Relaxed structures from a DFT study of the reaction Si-O + NH3 → Si-NH2 + H-O of one molecule with one Si-O bond in amorphous SiO2 with one OH group to six Si (modelled as Si36O75H6)

They can include metastable forms, forms that only their symmetry keeps from distorting, and reference structures, such as a clean host or a free molecule. Many lattices were held, and may come from another functional. Learned potentials proposed many of the starting structures, and made any amorphous part.

A cell of the film after the reaction (9 H, 1 N, 75 O and 36 Si atoms), relaxed in r2SCAN+rVV10:
121
Lattice="11.6697 0.0801 -0.1627 0.0801 11.7104 -0.3259 -0.1618 -0.3244 12.2447" pbc="T T T"
Si 8.317 2.952 -0.193
O 2.112 2.768 -0.088
Si 2.045 4.374 -0.15
O 9.514 0.069 0.007
O 7.907 6.981 -0.033
O 1.535 8.748 0.177
Si 1.738 1.242 0.267
O 0.172 1.099 0.515
Si 5.434 2.607 0.5
O 9.647 2.614 0.673
O 4.999 1.061 0.834
O 7.014 2.76 0.774
Si 10.337 1.149 0.905
O 2.284 4.949 1.34
O 4.591 3.579 1.466
O 2.511 0.758 1.6
Si 8.161 6.99 1.553
O 9.589 6.253 1.846
Si 1.175 8.642 1.751
O 4.376 10.62 1.926
Si 4.043 0.476 2.032
O 0.497 7.177 2.031
O 0.167 9.869 2.067
O 8.307 8.46 2.245
Si 3.502 4.458 2.283
O 6.871 6.255 2.251
O 10.302 0.83 2.485
O 5.109 8.218 2.587
O 2.537 8.792 2.62
Si 10.911 6.682 2.709
O 4.286 5.728 2.848
H 11.637 10.226 2.808
Si 4.02 9.367 2.895
Si 5.529 6.726 3.042
O 4.306 1.309 3.4
O 2.848 3.527 3.428
O 11.333 5.338 3.511
O 10.483 7.932 3.674
Si 9.016 8.631 3.708
Si 10.391 1.235 4.043
O 9.065 10.175 4.116
Si 3.159 2.148 4.204
O 10.891 2.774 4.186
O 1.898 1.169 4.367
O 4.135 9.841 4.443
H 6.277 2.19 4.521
H 6.395 3.867 4.51
Si 10.777 4.328 4.639
O 5.813 6.698 4.627
O 11.393 0.178 4.812
O 8.969 1.027 4.787
O 8.219 7.769 4.802
O 6.831 11.493 4.813
O 9.232 4.668 5.032
Si 8.417 11.35 5.038
N 6.164 3.046 5.059
H 6.152 11.307 5.478
Si 1.184 0.421 5.607
Si 6.983 7.186 5.622
O 3.578 2.487 5.711
O 2.078 10.793 5.738
Si 3.622 10.279 5.91
O -0.013 4.501 6.152
H 7.474 2.847 6.328
Si 4.958 3.123 6.261
O 4.523 11.536 6.448
Si 8.526 4.728 6.516
O 7.424 5.9 6.486
O 6.438 8.398 6.53
O 4.7 4.67 6.633
O 8.788 11.05 6.592
O 1.03 1.434 6.864
O 8.03 3.285 7.008
O 3.924 9.07 6.959
O 5.313 2.173 7.532
Si 11.21 4.774 7.537
O 9.64 5.151 7.621
Si 5.262 8.408 7.64
O 11.137 10.279 7.592
Si 9.901 11.331 7.727
O 10.359 1.125 7.795
O 1.219 8.17 7.84
O 2.705 5.87 7.94
Si 4.274 5.479 7.961
Si 4.747 0.772 8.088
O 5.016 6.889 8.09
Si 0.116 1.754 8.164
O 11.565 3.399 8.306
O 0.23 5.867 8.511
Si 1.552 6.769 8.604
Si 0.695 9.526 8.57
O 1.958 10.543 8.62
O 5.816 9.192 8.916
O 5.886 0.073 8.984
O 3.415 0.942 8.997
O 4.635 4.452 9.147
H 8.437 5.869 9.22
O 9.33 11.234 9.224
O 0.852 1.201 9.481
O 7.57 5.944 9.643
Si 2.14 0.235 9.696
Si 5.919 10.563 9.745
O 0.235 9.203 10.096
O 1.794 7.121 10.17
H 0.149 4.171 10.692
Si 4.611 4.235 10.732
O 4.597 10.581 10.658
O 7.245 10.707 10.655
O 8.074 1.528 10.849
Si 8.471 -0.059 10.896
Si 0.672 7.95 11.045
O 4.949 2.697 11.2
O 3.107 4.588 11.192
Si 7.33 5.49 11.164
O 11.007 7.165 11.171
O 2.158 0.034 11.295
O 5.74 5.194 11.39
H 4.578 11.225 11.382
O 8.185 4.135 11.497
O 0.439 4.542 11.54
H 11.174 6.253 11.469

A cell of the film after the gas was taken out (6 H, 75 O and 36 Si atoms), relaxed in r2SCAN+rVV10:
117
Lattice="11.6697 0.0801 -0.1627 0.0801 11.7104 -0.3259 -0.1618 -0.3244 12.2447" pbc="T T T"
O 9.543 11.682 -0.364
O 7.986 6.917 -0.164
O 2.001 2.812 -0.064
Si 1.964 4.404 0.174
O 1.612 8.53 0.17
Si 1.682 1.271 0.276
O 0.11 1.048 0.388
Si 5.34 2.579 0.486
O 9.572 2.535 0.567
O 4.834 1.047 0.749
O 6.934 2.652 0.686
Si 10.287 1.085 0.811
Si 8.27 7.068 1.412
O 4.607 3.531 1.554
O 2.38 0.81 1.666
O 2.219 4.719 1.737
O 9.677 6.308 1.75
Si 1.289 8.591 1.762
O 4.272 10.618 1.849
Si 3.935 0.479 1.995
O 8.459 8.582 2.004
O 0.334 9.874 2.015
O 0.54 7.193 2.14
O 7.001 6.395 2.191
O 10.317 0.787 2.395
Si 3.652 4.482 2.451
O 4.397 5.883 2.621
O 2.644 8.711 2.647
Si 10.902 6.735 2.746
O 5.263 8.342 2.651
H 0.399 10.408 2.819
Si 4.081 9.406 2.906
Si 5.651 6.809 2.986
O 4.323 1.232 3.349
Si 9.019 8.816 3.524
O 11.268 5.44 3.623
O 10.372 7.94 3.704
O 3.373 3.714 3.835
Si 10.716 1.284 3.874
O 11.061 2.861 3.862
O 9.289 10.347 3.912
Si 3.839 2.297 4.449
O 4.194 9.959 4.432
O 0.387 0.38 4.508
Si 10.731 4.267 4.572
O 5.895 6.63 4.581
O 7.938 8.255 4.569
O 7.055 -0.043 4.935
O 9.52 1.048 4.941
O 9.134 4.384 4.916
Si 8.687 11.448 4.949
O 2.596 1.699 5.272
O 5.149 2.527 5.339
Si 7.007 7.362 5.504
H 6.352 0.097 5.583
Si 1.454 0.655 5.71
O 2.224 10.961 5.816
Si 3.758 10.422 5.918
O 11.502 4.38 5.997
Si 8.329 4.708 6.294
O 7.84 6.237 6.291
O 8.888 11.02 6.507
O 7.107 3.709 6.558
O 6.335 8.353 6.56
Si 5.561 3.288 6.687
O 4.613 -0.044 6.772
O 4.588 4.575 6.835
O 0.675 1.343 6.931
O 3.939 9.225 6.995
O 9.367 4.583 7.543
Si 10.99 4.587 7.517
Si 5.171 8.388 7.667
O 11.116 10.321 7.722
Si 9.804 11.27 7.814
O 5.377 2.226 7.896
O 2.394 5.758 7.867
O 1.076 8.136 7.878
Si 3.983 5.478 8.03
O 4.692 6.913 8.067
Si 4.783 0.761 8.201
O 10.157 1.127 8.157
O 11.5 5.962 8.152
Si -0.04 1.697 8.326
O 11.531 3.366 8.421
Si 1.233 6.658 8.537
Si 0.645 9.49 8.667
O 1.936 10.461 8.738
O 3.361 0.876 8.969
O 5.807 9.056 8.979
O 5.806 -0.046 9.138
H 8.221 5.645 9.081
O 9.049 10.969 9.198
O 4.261 4.597 9.342
O 0.818 1.124 9.55
O 7.391 5.806 9.551
Si 2.123 0.184 9.741
Si 5.816 10.404 9.852
O 1.471 6.864 10.13
O 0.2 9.129 10.189
O 4.452 10.345 10.696
O 7.982 1.389 10.785
O 7.096 10.592 10.821
Si 8.331 -0.209 10.909
Si 4.435 4.346 10.908
Si 7.26 5.419 11.112
Si 0.569 7.831 11.106
O 4.777 2.775 11.238
H -0.052 4.269 11.204
O 2.219 0.079 11.349
O 8.079 4.028 11.392
O 10.827 7.237 11.359
H 4.329 11.022 11.375
O 5.68 5.227 11.457
O 3.04 4.743 11.613
H 10.91 6.399 11.841
Si 8.063 2.52 11.96
O 0.35 4.664 11.99
